Relaxed surfaces of Mo4N3 (Imm2)

Miller indices refer to the conventional cell with roughly a = 2.9 Å, b = 7.1 Å, c = 7.5 Å. A slab's termination, or an adsorbate's site, needn't be the most stable one. Unless it was free, the lattice is the bulk crystal's, which may come from another functional.

A (110) slab (16 Mo and 12 N atoms), relaxed in r2SCAN with the first 14 atoms held:
28
Lattice="5.3543 0 0 0.1119 5.3532 0 0 0 24.6449" pbc="T T F"
N 2.644 3.317 6.225
N 1.746 0.733 6.722
Mo 0.918 2.598 6.931
Mo 3.451 1.858 7.335
Mo 0.033 0.001 7.506
Mo 2.783 4.55 7.794
N 4.735 3.439 8.109
N 2.028 2.663 8.671
N 1.267 5.296 9.219
Mo 0.109 1.915 9.473
Mo 2.761 1.125 10.013
Mo 4.703 4.61 10.013
Mo 2.027 3.794 10.553
N 3.977 2.707 10.807
N 1.26 1.881 11.343
N 0.505 4.562 11.864
Mo 4.687 1.166 12.126
Mo 1.987 0.355 12.678
Mo 3.936 3.855 12.669
Mo 1.239 3.063 13.204
N 3.207 1.934 13.444
N 0.437 1.137 14.017
N 5.074 3.848 14.558
Mo 3.871 0.398 14.806
Mo 3.193 3.044 15.179
Mo 1.339 5.045 15.316
Mo 0.586 2.293 15.692
N 2.364 1.298 15.958

A (110) slab (16 Mo and 12 N atoms), relaxed in r2SCAN with the first 14 atoms held:
28
Lattice="5.3543 0 0 0.1119 5.3532 0 0 0 24.6449" pbc="T T F"
N 2.372 1.306 6.192
Mo 0.592 2.3 6.457
Mo 1.348 5.054 6.837
Mo 3.199 3.051 6.97
Mo 3.881 0.406 7.346
N 5.079 3.857 7.59
N 0.451 1.147 8.136
N 3.218 1.941 8.705
Mo 1.247 3.074 8.942
Mo 2 0.38 9.483
Mo 3.942 3.865 9.483
Mo 4.702 1.169 10.023
N 0.506 4.551 10.277
N 1.264 1.893 10.807
N 3.976 2.713 11.348
Mo 2.04 3.802 11.603
Mo 2.776 1.132 12.133
Mo 4.71 4.596 12.14
Mo 0.102 1.932 12.667
N 1.292 5.299 12.909
N 2.034 2.667 13.476
N 4.737 3.45 14.035
Mo 2.789 4.558 14.354
Mo 0.04 0.012 14.626
Mo 3.454 1.866 14.814
Mo 0.919 2.607 15.211
N 1.749 0.743 15.419
N 2.646 3.326 15.921

A (110) slab with OH added as an adsorbate (1 H, 32 Mo, 24 N and 1 O atoms), relaxed in r2SCAN with the first 28 atoms held:
58
Lattice="-5.2425 5.3532 0 -5.4662 -5.3532 0 0 0 24.6449" pbc="T T F"
N -8.337 1.306 6.192
N -2.982 1.306 6.192
Mo -4.874 -3.053 6.457
Mo -4.762 2.3 6.457
Mo -9.472 -0.3 6.837
Mo -4.118 -0.3 6.837
Mo -7.621 -2.302 6.97
Mo -7.509 3.051 6.97
Mo -6.828 0.406 7.346
Mo -1.474 0.406 7.346
N -5.742 -1.496 7.59
N -5.63 3.857 7.59
N -5.016 -4.206 8.136
N -4.904 1.147 8.136
N -7.49 1.941 8.705
N -2.136 1.941 8.705
Mo -4.22 -2.279 8.942
Mo -4.108 3.074 8.942
Mo -6.879 -1.489 9.483
Mo -1.524 -1.489 9.483
Mo -8.709 0.38 9.483
Mo -3.354 0.38 9.483
Mo -6.119 -4.184 10.023
Mo -6.007 1.169 10.023
N -4.961 -0.802 10.277
N -4.849 4.551 10.277
N -4.203 -3.46 10.807
N -4.091 1.893 10.807
N -6.843 -2.639 11.347
N -6.728 2.713 11.349
Mo -3.422 -1.55 11.595
Mo -8.782 -1.545 11.618
Mo -6.114 -0.759 12.135
Mo -7.931 1.135 12.135
Mo -2.576 1.137 12.126
Mo -0.755 -0.739 12.156
Mo -5.355 -3.421 12.662
Mo -5.239 1.923 12.67
N -4.18 -0.052 12.901
N -9.547 -0.042 12.95
N -3.438 -2.687 13.47
N -3.316 2.663 13.48
N -6.065 -1.922 14.027
N -5.972 3.421 13.997
Mo -2.681 -0.808 14.308
Mo -8.014 -0.808 14.375
Mo -5.3 0.012 14.63
Mo -5.196 5.298 14.701
Mo -1.884 1.84 14.799
Mo -7.245 1.855 14.786
Mo -4.526 -2.763 15.208
Mo -4.443 2.606 15.264
N -8.901 0.75 15.406
N -3.617 0.737 15.422
N -8.091 -2.062 15.913
N -2.773 -2.011 15.905
O -5.264 4.102 16.459
H -6.207 3.898 16.63

A (110) slab with OH added as an adsorbate (1 H, 32 Mo, 24 N and 1 O atoms), relaxed in r2SCAN with the first 28 atoms held:
58
Lattice="-5.2425 5.3532 0 -5.4662 -5.3532 0 0 0 24.6449" pbc="T T F"
N -8.176 -2.037 6.225
N -2.822 -2.037 6.225
N -8.962 0.733 6.722
N -3.608 0.733 6.722
Mo -4.548 -2.755 6.931
Mo -4.436 2.598 6.931
Mo -7.257 1.858 7.335
Mo -1.903 1.858 7.335
Mo -10.676 0.001 7.506
Mo -5.322 0.001 7.506
Mo -8.038 -0.803 7.794
Mo -2.684 -0.803 7.794
N -6.085 -1.915 8.109
N -5.973 3.439 8.109
N -3.438 -2.69 8.671
N -3.326 2.663 8.671
N -9.554 -0.057 9.219
N -4.2 -0.057 9.219
Mo -5.358 -3.438 9.473
Mo -5.246 1.915 9.473
Mo -6.118 -0.743 10.013
Mo -0.763 -0.743 10.013
Mo -7.948 1.125 10.013
Mo -2.593 1.125 10.013
Mo -8.793 -1.559 10.553
Mo -3.439 -1.559 10.553
N -6.844 -2.647 10.807
N -6.732 2.707 10.807
N -4.206 -3.475 11.341
N -4.095 1.881 11.336
N -4.962 -0.789 11.859
N -4.852 4.558 11.869
Mo -6.137 -4.194 12.116
Mo -6.026 1.174 12.137
Mo -6.885 -1.501 12.659
Mo -1.532 -1.49 12.693
Mo -8.721 0.355 12.68
Mo -3.367 0.354 12.671
Mo -4.224 -2.292 13.192
Mo -4.113 3.054 13.212
N -2.15 1.937 13.433
N -7.525 1.958 13.466
N -5.025 -4.213 14.008
N -4.908 1.135 14.015
N -5.738 -1.51 14.545
N -5.62 3.848 14.57
Mo -6.837 0.38 14.794
Mo -1.471 0.406 14.778
Mo -7.623 -2.322 15.183
Mo -7.487 3.04 15.23
Mo -9.47 -0.313 15.292
Mo -4.102 -0.32 15.294
Mo -4.88 -3.065 15.668
Mo -4.759 2.252 15.744
N -8.333 1.261 15.955
N -2.98 1.298 15.961
O -6.241 2.988 17.014
H -6.607 2.313 17.602
